Relaxed structures from a DFT study of an interstitial O2 molecule in amorphous In-Ga-Zn oxide (In:Ga:Zn = 2:1:1)

They can include metastable forms and reference structures, such as a clean host or a free molecule. Learned potentials proposed many of the starting structures, and made any amorphous part.

A periodic cell (Ga18In36O99Zn18), relaxed in r2SCAN:
171
Lattice="13.0108 0 0 0 13.0108 0 0 0 13.0108" pbc="T T T"
O 6.05 9.887 0.022
In 12.302 0.605 0.175
O 9.027 7.276 0.234
Zn 3.609 3.2 0.343
Zn 7.875 5.644 0.357
O 11.654 6.878 0.44
Zn 10.518 11.042 0.704
O 12.686 4.132 0.818
O 6.479 7.031 0.763
In 1.361 10.641 0.796
Ga 7.315 1.21 0.858
O 6.496 12.597 1.102
O 4.349 4.736 1.179
Ga 0.15 5.88 1.18
O 3.303 9.787 1.308
Zn 10.814 3.488 1.384
O 9.253 4.779 1.353
Zn 2.438 7.795 1.479
O 0.593 8.744 1.561
Zn 0.845 2.749 1.701
O 12.376 11.137 1.744
O 2.794 2.373 1.906
In 3.339 0.361 2.006
O 12.793 1.069 2.096
In 10.195 6.982 2.055
O 8.348 1.84 2.223
O 1.641 6.184 2.294
O 9.916 11.888 2.432
Zn 6.43 11.395 2.519
O 1.895 11.853 2.522
In 6.6 7.607 2.691
O 10.328 9.047 2.7
Zn 12.258 9.437 2.813
Ga 0.089 12.449 2.806
Ga 4.815 4.695 2.949
O 11.987 6.082 2.907
Zn 9.344 0.525 3.148
In 8.492 3.856 3.105
O 5.899 9.514 3.13
O 4.636 12.064 3.093
O 6.419 3.829 3.177
O 10.54 3.271 3.327
O 8.404 6.66 3.254
In 3.436 10.307 3.365
O 0.814 3.44 3.539
O 5.069 6.487 3.488
Ga 9.55 10.494 3.611
O 2.807 8.293 3.736
In 0.744 6.992 3.944
O 7.813 11.167 4.036
Ga 2.401 2.814 4.189
O 2.868 0.97 4.263
O 3.863 3.962 4.344
In 12.078 4.338 4.25
O 0.015 8.821 4.546
O 12.978 12.283 4.575
Ga 4.083 7.447 4.723
Zn 6.433 2.787 4.815
O 6.427 0.884 4.883
Ga 6.587 9.834 4.873
O 9.642 0.475 5.142
Ga 8.684 6.907 5.081
In 4.629 12.864 5.102
O 8.344 3.531 5.237
O 8.13 8.734 5.191
Zn 1.761 12.595 5.226
O 10.331 10.517 5.309
O 3.185 11.181 5.337
O 10.35 6.359 5.499
O 0.081 5.756 5.598
O 5.227 8.671 5.606
In 9.97 2.412 5.91
O 5.961 11.233 5.946
In 11.52 12.089 5.942
In 7.723 12.609 5.881
O 7.287 6.155 5.966
O 2.109 3.141 6.092
O 11.815 3.245 6.069
O 3.952 6.412 6.248
Ga 0.587 9.148 6.245
O 5.81 3.379 6.593
In 3.844 4.354 6.619
O 2.349 8.859 6.692
Ga 11.6 6.622 6.806
In 9.163 9.515 6.845
O 1.112 0.088 6.97
O 4.082 0.512 7.027
In 5.947 7.241 7.129
In 4.128 10.131 7.056
O 12.715 10.559 7.088
In 0.478 4.179 7.154
In 7.551 4.514 7.234
O 12.968 7.793 7.413
O 8.715 11.463 7.444
In 2.356 1.594 7.588
O 11.226 0.241 7.652
O 7.135 0.58 7.833
O 9.001 2.81 7.823
O 10.355 8.096 7.797
In 5.395 1.787 7.946
In 2.744 7.274 7.992
O 2.233 5.258 8.074
O 7.49 8.543 8.059
O 11.879 5.288 8.173
O 4.639 8.361 8.341
O 3.754 3.02 8.414
O 5.919 5.543 8.402
In 0.997 11.667 8.421
O 0.875 2.662 8.608
O 8.848 5.435 8.625
Ga 10.023 12.221 8.561
O 5.509 10.838 8.689
O 2.851 10.752 8.818
Zn 12.47 1.344 8.908
Zn 8.818 7.295 8.905
In 11.992 9.011 8.864
Ga 8.099 1.722 9.072
Zn 7.108 12.009 9.102
In 10.245 4.041 9.255
Ga 6.33 9.261 9.403
O 10.74 10.734 9.37
O 9.027 0.214 9.711
O 6.317 2.162 9.815
O 0.432 10.176 9.834
In 2.693 4.02 9.942
Zn 12.726 5.921 9.877
Ga 4.28 11.597 9.938
O 3.429 0.263 10
O 2.193 7.777 9.984
O 0.377 12.967 9.956
O 11.345 2.379 10.089
Zn 5.642 6.211 10.168
O 7.653 10.491 10.294
Ga 2.19 9.611 10.364
O 8.755 2.895 10.521
O 12.049 7.624 10.509
O 0.894 4.69 10.706
O 6.17 8.002 10.743
O 9.098 8.04 10.687
O 5.842 12.436 10.812
O 11.045 4.987 10.988
O 3.856 5.591 10.957
In 9.663 10.065 11.009
O 3.831 10.236 11.152
Zn 12.478 11.427 11.156
In 9.888 1.249 11.427
In 6.964 3.372 11.391
In 1.933 0.601 11.462
In 4.861 1.115 11.52
O 3.416 2.703 11.506
Ga 2.58 6.814 11.547
In 12.465 3.496 11.706
In 10.4 6.777 11.721
O 6.673 5.31 11.815
O 1.58 9.422 12.112
O 10.947 12.5 12.069
O 11.449 9.905 12.203
In 7.129 11.64 12.308
O 8.166 0.578 12.36
O 0.715 1.977 12.413
In 7.457 8.448 12.377
In 12.868 8.353 12.458
O 0.768 12.173 12.529
O 1.155 6.624 12.669
O 3.756 7.621 12.833
Ga 4.305 9.441 12.765
O 3.52 0.228 12.937
O 6.05 2.295 12.932
O 10.951 2.288 12.907
Zn 4.983 6.018 12.932
O 8.739 10.339 12.862

A periodic cell (Ga18In36O99Zn18), relaxed in r2SCAN:
171
Lattice="13.0108 0 0 0 13.0108 0 0 0 13.0108" pbc="T T T"
O 6.167 9.816 0.033
In 12.305 0.52 0.056
O 6.109 2.183 0.06
Zn 3.414 3.186 0.348
O 9.117 7.134 0.329
Zn 7.827 5.674 0.388
O 11.738 7.023 0.441
O 8.514 3.954 0.662
O 12.576 4.237 0.706
O 6.494 7.055 0.714
In 1.435 10.753 0.842
Ga 7.428 1.136 0.911
Zn 10.608 10.444 0.853
Zn 10.563 3.552 1.05
O 4.329 4.685 1.104
Ga 0.195 5.922 1.131
O 6.702 12.491 1.151
O 3.411 9.751 1.284
Zn 2.522 7.847 1.459
O 0.692 8.845 1.542
Zn 0.562 2.738 1.648
O 12.293 11.172 1.592
O 2.565 2.406 1.929
In 3.256 0.387 2.049
O 12.425 1.082 2.028
In 10.347 7.179 2.13
O 1.718 6.211 2.202
O 8.322 1.675 2.402
In 6.641 7.671 2.621
Zn 6.434 11.399 2.59
O 2.002 11.759 2.614
O 10.453 9.272 2.678
O 10.305 4.166 2.827
Ga 11.963 12.538 2.813
In 8.306 3.735 2.948
Ga 4.765 4.721 2.881
O 12.12 6.304 2.874
Zn 12.512 9.586 2.901
O 10.172 12.061 2.942
O 4.68 12.13 3.096
O 6.29 3.76 3.222
O 8.487 6.782 3.173
O 5.967 9.55 3.165
In 3.51 10.312 3.332
O 5.143 6.5 3.415
O 0.583 3.496 3.45
Zn 8.849 0.316 3.564
O 2.881 8.265 3.738
In 0.901 6.992 3.925
Ga 9.649 10.504 3.906
Ga 2.265 2.904 3.967
O 7.902 11.245 4.078
O 2.805 1.029 4.217
O 3.697 4.092 4.224
In 11.886 4.547 4.156
O 12.786 12.08 4.349
O 0.135 8.822 4.559
Ga 4.181 7.428 4.701
Zn 1.646 12.448 4.715
O 6.386 0.839 4.889
Zn 6.404 2.746 4.889
Ga 6.671 9.849 4.905
Ga 8.732 6.936 5.034
In 4.536 12.897 5.097
O 8.306 3.497 5.15
O 8.28 8.818 5.187
O 3.184 11.162 5.296
O 9.406 0.49 5.43
O 10.429 6.414 5.381
O 0.089 5.792 5.53
O 5.338 8.638 5.587
O 10.437 10.531 5.575
O 2.008 3.213 5.896
O 11.638 3.333 5.87
O 7.358 6.175 5.934
In 9.847 2.407 6.033
O 5.929 11.204 5.961
In 11.834 12.037 6.121
In 7.546 12.666 6.148
O 4.031 6.398 6.222
Ga 0.717 9.088 6.259
In 3.775 4.334 6.515
O 5.715 3.319 6.638
O 1.003 12.926 6.642
O 2.466 8.836 6.713
Ga 11.585 6.675 6.795
O 3.963 0.51 7.015
In 0.4 4.217 7.008
In 9.198 9.532 7.008
In 4.201 10.152 7.044
In 6.012 7.245 7.118
In 2.166 1.573 7.202
In 7.474 4.503 7.222
O 12.882 10.476 7.157
O 0.018 7.76 7.401
O 8.561 11.453 7.573
O 11.249 0.207 7.72
O 10.415 8.022 7.81
O 8.85 2.832 7.862
O 6.933 0.631 7.984
O 2.22 5.273 7.993
In 2.848 7.246 8.002
O 11.839 5.286 8.102
O 7.554 8.53 8.098
In 5.175 1.763 8.167
O 0.725 2.598 8.284
O 3.536 2.977 8.299
O 5.91 5.544 8.343
O 4.721 8.392 8.327
In 1.192 11.719 8.342
Ga 9.972 12.223 8.54
O 8.819 5.443 8.592
O 5.616 10.846 8.74
In 12.091 9.017 8.838
O 2.976 10.788 8.828
Zn 12.471 1.32 8.925
Zn 8.871 7.277 8.969
Ga 7.933 1.793 9.164
In 10.203 4.066 9.248
O 10.638 10.61 9.172
Zn 7.183 12.006 9.262
Ga 6.334 9.225 9.414
O 8.944 0.236 9.659
O 0.65 0.059 9.844
Zn 12.731 5.903 9.79
O 0.519 10.242 9.795
In 2.712 4.036 9.88
O 3.643 0.298 10.043
O 6.246 2.28 9.995
O 11.351 2.422 10.01
O 2.254 7.836 9.961
Ga 4.422 11.619 10.002
Zn 5.745 6.089 10.153
Ga 2.289 9.662 10.356
O 7.728 10.436 10.432
O 8.768 2.895 10.524
O 12.137 7.62 10.467
O 0.863 4.605 10.563
O 6.236 7.934 10.712
O 9.173 8.042 10.757
O 3.846 5.585 10.85
O 5.958 12.428 10.929
O 11.046 5.002 10.967
In 9.776 10.12 11.005
O 3.964 10.205 11.14
Zn 12.67 11.44 11.092
In 9.931 1.232 11.303
In 2.053 0.724 11.45
O 3.341 2.687 11.492
Ga 2.649 6.834 11.494
In 4.983 1.178 11.571
In 12.477 3.486 11.648
O 11.121 12.531 11.64
In 7.253 3.36 11.812
O 6.604 5.286 11.759
In 10.51 6.799 11.75
O 1.67 9.537 12.107
O 11.545 9.867 12.134
In 7.552 8.397 12.312
O 8.316 0.541 12.415
In 0.005 8.386 12.389
In 7.257 11.577 12.369
O 0.71 1.99 12.461
O 0.884 12.224 12.481
O 1.186 6.61 12.564
O 10.981 2.246 12.784
O 3.815 7.596 12.788
Ga 4.414 9.404 12.754
Zn 5.01 5.96 12.866
O 8.893 10.241 12.94
O 3.57 0.349 13

A periodic cell (Ga18In36O101Zn18, net moment 2 μB), relaxed in r2SCAN:
173
Lattice="13.0108 0 0 0 13.0108 0 0 0 13.0108" pbc="T T T"
In 12.329 0.575 0.051
O 6.094 9.671 0.066
O 5.79 2.255 0.199
O 9.111 7.05 0.337
Zn 3.703 3.116 0.38
Zn 7.801 5.596 0.443
O 11.726 7.113 0.46
O 12.576 4.276 0.706
O 6.482 6.985 0.741
O 8.563 3.938 0.799
Zn 10.614 10.343 0.836
In 1.428 10.788 0.832
O 9.485 12.346 0.795
Ga 7.193 1.228 0.977
O 6.832 12.441 1.036
O 9.963 0.403 1.132
Zn 10.628 3.561 1.106
Ga 0.163 5.965 1.126
O 4.296 4.757 1.156
O 3.391 9.741 1.277
Zn 2.489 7.867 1.48
O 0.665 8.898 1.538
Zn 0.686 2.772 1.575
O 12.248 11.216 1.604
O 2.67 2.401 1.919
In 3.258 0.38 2.024
O 12.579 1.076 2.033
In 10.329 7.251 2.139
O 1.664 6.253 2.215
O 8.041 1.613 2.543
In 6.617 7.696 2.619
Zn 6.475 11.443 2.567
O 2.028 11.758 2.605
O 10.437 9.343 2.677
Ga 4.77 4.777 2.912
O 12.041 6.252 2.87
Zn 12.544 9.683 2.933
Ga 12.062 12.574 2.868
In 8.324 3.695 2.99
O 10.377 3.797 2.971
O 4.73 12.169 3.055
O 6.301 3.833 3.243
O 8.487 6.845 3.18
O 5.957 9.587 3.161
In 3.551 10.328 3.306
O 10.324 12.179 3.338
O 0.659 3.493 3.4
O 5.119 6.557 3.446
Zn 8.812 0.327 3.665
O 2.852 8.305 3.743
In 0.833 7.002 3.929
Ga 2.313 2.891 3.967
Ga 9.676 10.536 3.978
O 7.92 11.274 4.022
In 11.957 4.467 4.146
O 2.824 1.02 4.224
O 3.723 4.097 4.251
O 12.88 11.968 4.375
O 0.084 8.824 4.57
Ga 4.145 7.479 4.723
Zn 1.692 12.445 4.765
O 6.383 0.87 4.939
Zn 6.371 2.774 4.875
Ga 6.672 9.884 4.898
Ga 8.715 6.985 5.045
In 4.556 12.917 5.089
O 8.289 3.538 5.18
O 8.267 8.868 5.208
O 3.236 11.172 5.278
O 10.408 6.478 5.395
O 9.363 0.533 5.538
O 0.076 5.782 5.519
O 5.322 8.683 5.6
O 10.432 10.508 5.66
O 2.009 3.213 5.896
O 11.686 3.315 5.906
O 7.321 6.205 5.895
In 9.858 2.457 6.024
O 5.962 11.236 5.964
In 11.823 12.038 6.11
O 4.028 6.421 6.231
In 7.532 12.711 6.223
Ga 0.71 9.099 6.256
In 3.773 4.348 6.517
O 5.704 3.328 6.638
O 2.464 8.841 6.694
O 1.011 12.948 6.657
Ga 11.564 6.695 6.801
O 3.971 0.514 7.019
In 0.421 4.234 7.029
In 4.205 10.156 7.03
In 5.995 7.24 7.114
In 9.164 9.551 7.061
In 2.179 1.587 7.214
In 7.486 4.508 7.168
O 12.891 10.487 7.167
O 0.016 7.767 7.397
O 8.556 11.481 7.643
O 11.285 0.174 7.758
O 8.842 2.829 7.837
O 10.413 8.052 7.841
O 6.921 0.639 8.039
O 2.226 5.274 7.984
In 2.825 7.253 7.999
O 11.862 5.314 8.102
O 7.529 8.525 8.11
In 5.178 1.778 8.171
O 0.764 2.625 8.327
O 3.547 2.989 8.303
O 5.947 5.538 8.343
O 4.705 8.388 8.334
O 8.885 5.47 8.444
In 1.183 11.737 8.353
Ga 9.977 12.258 8.606
O 5.607 10.834 8.729
In 12.092 9.044 8.831
O 2.958 10.773 8.816
Zn 12.484 1.342 8.924
Zn 8.856 7.26 8.949
Ga 7.933 1.837 9.177
In 10.219 4.102 9.202
O 10.632 10.628 9.22
Zn 7.18 11.996 9.264
Ga 6.268 9.177 9.414
O 8.931 0.271 9.725
Zn 12.736 5.949 9.789
O 0.504 10.263 9.817
O 0.662 0.083 9.852
In 2.719 4.006 9.898
O 3.65 0.278 10.021
O 6.236 2.266 10.031
O 11.379 2.477 9.987
O 2.226 7.82 9.963
Ga 4.402 11.6 9.973
Zn 5.778 5.989 10.174
Ga 2.276 9.653 10.344
O 8.773 3.033 10.435
O 7.684 10.393 10.42
O 12.123 7.663 10.482
O 0.905 4.681 10.578
O 6.226 7.864 10.706
O 9.148 7.963 10.752
O 11.087 5.031 10.931
O 3.849 5.561 10.864
O 5.963 12.399 10.944
In 9.726 10.019 10.981
O 3.994 10.154 11.096
Zn 12.612 11.511 11.057
In 9.926 1.382 11.29
In 2.064 0.73 11.458
In 4.979 1.152 11.547
O 3.355 2.651 11.495
Ga 2.609 6.783 11.487
In 12.518 3.534 11.634
O 11.117 12.672 11.599
O 6.611 5.177 11.803
In 10.519 6.776 11.773
In 7.281 3.23 11.885
O 1.7 9.554 12.109
O 11.513 9.922 12.122
In 7.529 8.262 12.318
In 7.098 11.343 12.334
O 8.095 1.28 12.375
In 0.001 8.442 12.372
O 0.748 2.037 12.476
O 0.855 12.235 12.464
O 1.141 6.644 12.566
Ga 4.331 9.345 12.731
O 11.04 2.332 12.757
Zn 4.992 5.935 12.85
O 3.768 7.552 12.787
O 8.814 10.061 12.901
O 3.569 0.236 12.967

A periodic cell (Ga18In36O101Zn18, net moment 2 μB), relaxed in HSE06:
173
Lattice="13.0108 0 0 0 13.0108 0 0 0 13.0108" pbc="T T T"
In 12.343 0.591 0.033
O 6.088 9.652 0.047
O 5.796 2.235 0.169
O 9.125 7.037 0.328
Zn 3.727 3.084 0.393
Zn 7.81 5.589 0.429
O 11.728 7.128 0.462
O 12.583 4.275 0.698
O 6.497 6.987 0.74
O 8.566 3.936 0.822
Zn 10.634 10.308 0.834
In 1.428 10.789 0.828
O 9.472 12.346 0.822
Ga 7.183 1.203 0.955
O 6.813 12.422 1.001
O 9.949 0.386 1.12
Zn 10.624 3.556 1.1
Ga 0.156 5.968 1.1
O 4.309 4.737 1.17
O 3.392 9.781 1.267
Zn 2.493 7.903 1.549
O 0.671 8.907 1.517
Zn 0.691 2.764 1.577
O 12.255 11.205 1.626
O 2.673 2.384 1.93
In 3.252 0.371 2.032
O 12.579 1.065 2.007
In 10.315 7.255 2.133
O 1.617 6.28 2.223
O 8.009 1.575 2.534
Zn 6.465 11.435 2.546
In 6.609 7.691 2.613
O 2.03 11.756 2.598
O 10.441 9.339 2.677
Ga 4.786 4.77 2.923
O 11.988 6.218 2.865
Zn 12.555 9.67 2.923
Ga 12.074 12.577 2.868
In 8.324 3.632 2.984
O 10.374 3.731 2.979
O 4.726 12.171 3.064
O 8.485 6.901 3.18
O 5.974 9.576 3.158
O 6.317 3.837 3.252
In 3.547 10.348 3.306
O 10.336 12.198 3.344
O 0.667 3.477 3.405
O 5.129 6.553 3.447
Zn 8.785 0.306 3.682
O 2.898 8.333 3.707
In 0.747 6.956 3.928
Ga 2.324 2.884 3.967
Ga 9.688 10.556 3.966
O 7.928 11.271 3.988
In 11.952 4.409 4.131
O 2.833 1.017 4.23
O 3.729 4.089 4.251
O 12.885 12.026 4.396
O 0.122 8.812 4.558
Ga 4.154 7.492 4.715
Zn 1.702 12.459 4.798
Zn 6.371 2.788 4.894
Ga 6.675 9.894 4.889
O 6.364 0.882 4.978
Ga 8.706 7.012 5.041
In 4.556 12.921 5.098
O 8.288 3.543 5.178
O 8.255 8.885 5.226
O 3.256 11.176 5.289
O 10.393 6.534 5.415
O 0.048 5.748 5.503
O 9.312 0.553 5.55
O 5.324 8.692 5.601
O 10.43 10.514 5.653
O 2.016 3.221 5.896
O 11.656 3.306 5.9
O 7.332 6.219 5.902
In 9.833 2.461 6.029
O 5.978 11.24 5.961
In 11.84 12.009 6.121
O 4.043 6.425 6.219
In 7.514 12.722 6.25
Ga 0.714 9.078 6.26
In 3.755 4.364 6.511
O 5.7 3.376 6.65
O 2.464 8.821 6.697
O 1.047 12.945 6.691
Ga 11.528 6.698 6.826
O 3.988 0.57 7.012
In 0.408 4.231 7.019
In 9.156 9.558 7.05
In 4.206 10.141 7.028
In 6.001 7.247 7.107
In 2.188 1.603 7.216
In 7.5 4.536 7.172
O 12.915 10.481 7.162
O 12.992 7.772 7.386
O 8.562 11.477 7.646
O 11.288 0.143 7.747
O 8.824 2.845 7.838
O 10.403 8.087 7.859
O 2.234 5.289 7.967
In 2.853 7.25 8.002
O 6.912 0.646 8.051
In 5.199 1.833 8.141
O 11.862 5.313 8.098
O 7.531 8.527 8.105
O 0.741 2.614 8.277
O 3.544 3.006 8.318
O 4.713 8.384 8.322
O 8.912 5.476 8.442
O 5.991 5.57 8.354
In 1.19 11.736 8.369
Ga 9.977 12.25 8.609
O 5.6 10.825 8.733
In 12.089 9.049 8.835
O 2.957 10.763 8.809
Zn 12.479 1.337 8.914
Zn 8.853 7.269 8.951
Ga 7.936 1.839 9.178
In 10.214 4.106 9.218
O 10.649 10.643 9.255
Zn 7.17 12 9.267
Ga 6.282 9.176 9.408
O 8.943 0.284 9.715
Zn 12.741 5.941 9.789
O 0.505 10.258 9.809
O 0.651 0.076 9.856
In 2.738 4.014 9.92
O 6.234 2.261 10.024
O 11.371 2.483 9.975
O 2.248 7.818 9.961
Ga 4.396 11.585 9.976
O 3.621 0.243 10.057
Zn 5.786 5.993 10.189
Ga 2.274 9.647 10.338
O 8.769 3.032 10.436
O 7.688 10.399 10.414
O 0.899 4.641 10.545
O 12.129 7.664 10.476
O 6.25 7.869 10.703
O 9.157 7.958 10.763
O 11.09 5.039 10.935
O 3.846 5.573 10.877
O 5.955 12.394 10.943
In 9.72 10.006 10.983
O 3.985 10.146 11.098
Zn 12.607 11.515 11.057
In 9.933 1.388 11.285
In 2.062 0.721 11.47
In 4.965 1.144 11.527
O 3.362 2.648 11.49
Ga 2.616 6.803 11.502
In 12.517 3.531 11.628
O 11.12 12.689 11.618
O 6.611 5.155 11.816
In 10.536 6.785 11.771
In 7.278 3.216 11.88
O 1.691 9.557 12.099
O 11.509 9.907 12.118
In 7.535 8.256 12.32
In 7.076 11.315 12.318
O 8.114 1.296 12.378
In 0.009 8.441 12.365
O 0.752 2.037 12.454
O 1.121 6.629 12.533
O 0.853 12.233 12.471
O 11.051 2.338 12.74
Ga 4.319 9.343 12.734
O 3.757 7.554 12.815
Zn 4.991 5.933 12.875
O 8.806 10.055 12.888
O 3.563 0.271 12.983

A periodic cell (Ga18In36O99Zn18), relaxed in HSE06:
171
Lattice="13.0108 0 0 0 13.0108 0 0 0 13.0108" pbc="T T T"
O 3.572 0.418 0.016
In 12.323 0.54 0.038
O 6.143 2.15 0.019
O 6.168 9.796 0.01
O 9.125 7.12 0.318
Zn 3.42 3.146 0.357
Zn 7.833 5.665 0.388
O 11.736 7.049 0.436
O 8.515 3.946 0.68
O 12.574 4.24 0.696
O 6.503 7.05 0.721
Zn 10.618 10.461 0.833
In 1.435 10.757 0.837
Ga 7.432 1.09 0.886
Zn 10.561 3.536 1.048
O 4.332 4.66 1.114
Ga 0.175 5.93 1.108
O 6.684 12.459 1.124
O 3.411 9.777 1.278
Zn 2.512 7.87 1.491
O 0.69 8.862 1.525
O 12.297 11.181 1.603
Zn 0.553 2.745 1.665
O 2.549 2.394 1.945
O 12.425 1.082 2.002
In 3.248 0.383 2.064
In 10.336 7.227 2.114
O 1.666 6.235 2.204
O 8.279 1.632 2.396
In 6.633 7.662 2.623
Zn 6.42 11.393 2.584
O 2.003 11.756 2.609
O 10.458 9.294 2.676
Ga 11.974 12.553 2.814
In 8.302 3.67 2.943
O 10.307 4.03 2.865
Ga 4.772 4.713 2.887
O 12.057 6.283 2.867
Zn 12.518 9.595 2.893
O 10.19 12.081 2.963
O 4.669 12.127 3.108
O 6.299 3.767 3.228
O 8.496 6.838 3.172
O 5.989 9.536 3.166
In 3.494 10.324 3.333
O 5.141 6.498 3.414
O 0.583 3.495 3.467
Zn 8.837 0.303 3.581
O 2.9 8.279 3.718
In 0.835 6.97 3.918
Ga 9.658 10.528 3.908
Ga 2.269 2.901 3.968
In 11.874 4.516 4.148
O 7.907 11.248 4.062
O 2.811 1.027 4.221
O 3.7 4.083 4.224
O 12.788 12.143 4.364
O 0.158 8.819 4.549
Ga 4.182 7.436 4.697
Zn 1.653 12.463 4.742
O 6.356 0.847 4.929
Zn 6.393 2.756 4.903
Ga 6.674 9.854 4.901
Ga 8.731 6.958 5.031
In 4.53 12.893 5.11
O 8.29 3.505 5.153
O 8.275 8.834 5.206
O 3.197 11.16 5.305
O 9.351 0.522 5.449
O 10.416 6.443 5.398
O 0.07 5.776 5.514
O 5.34 8.64 5.585
O 10.442 10.542 5.577
O 2.012 3.222 5.899
O 11.608 3.339 5.87
O 7.371 6.19 5.942
In 9.82 2.426 6.03
O 5.937 11.201 5.964
In 11.861 12.011 6.134
O 4.045 6.397 6.212
In 7.528 12.676 6.169
Ga 0.726 9.07 6.258
In 3.756 4.347 6.513
O 5.707 3.359 6.649
O 2.47 8.815 6.714
O 1.033 12.925 6.669
Ga 11.564 6.675 6.806
O 3.97 0.557 7.012
In 0.386 4.214 6.994
In 9.195 9.539 7.002
In 4.203 10.135 7.045
In 6.018 7.252 7.111
In 2.17 1.589 7.205
In 7.481 4.526 7.226
O 12.914 10.471 7.151
O 13.002 7.766 7.388
O 8.566 11.45 7.57
O 11.261 0.166 7.718
O 10.41 8.048 7.818
O 8.835 2.843 7.865
O 6.923 0.634 7.992
O 2.233 5.286 7.984
In 2.875 7.244 8.007
In 5.191 1.809 8.137
O 11.842 5.287 8.095
O 7.559 8.529 8.094
O 0.702 2.593 8.241
O 3.531 2.989 8.311
O 4.726 8.387 8.313
O 5.949 5.574 8.351
In 1.206 11.719 8.354
Ga 9.971 12.211 8.542
O 8.843 5.438 8.591
O 5.614 10.832 8.749
In 12.095 9.022 8.836
O 2.98 10.779 8.823
Zn 12.47 1.313 8.92
Zn 8.876 7.277 8.961
Ga 7.933 1.792 9.163
O 10.647 10.611 9.192
In 10.197 4.059 9.261
Zn 7.176 12.012 9.266
Ga 6.361 9.227 9.413
O 8.954 0.244 9.647
O 0.659 0.057 9.841
Zn 12.73 5.898 9.785
O 0.522 10.238 9.786
In 2.724 4.046 9.893
O 6.245 2.279 9.981
O 11.343 2.426 9.999
O 2.273 7.836 9.96
Ga 4.424 11.601 10.012
O 3.627 0.263 10.085
Zn 5.746 6.095 10.164
Ga 2.288 9.659 10.352
O 7.739 10.435 10.421
O 8.763 2.88 10.536
O 0.861 4.585 10.542
O 12.137 7.625 10.462
O 6.254 7.937 10.707
O 9.175 8.024 10.764
O 3.84 5.596 10.858
O 5.959 12.42 10.934
O 11.048 5.008 10.964
In 9.772 10.085 10.997
O 3.954 10.199 11.148
Zn 12.679 11.449 11.089
In 9.932 1.22 11.304
In 2.059 0.723 11.46
O 3.355 2.689 11.481
Ga 2.65 6.847 11.503
In 4.979 1.172 11.554
In 12.476 3.484 11.636
O 11.147 12.553 11.648
In 10.522 6.799 11.747
In 7.252 3.361 11.805
O 6.602 5.273 11.772
O 1.657 9.546 12.098
O 11.543 9.869 12.124
In 7.552 8.38 12.315
O 8.354 0.481 12.426
O 0.714 1.996 12.43
In 0.005 8.396 12.377
In 7.26 11.551 12.357
O 1.171 6.615 12.546
O 0.897 12.231 12.49
O 10.99 2.252 12.759
O 3.806 7.595 12.808
Ga 4.41 9.4 12.758
Zn 5.003 5.952 12.889
O 8.893 10.219 12.922
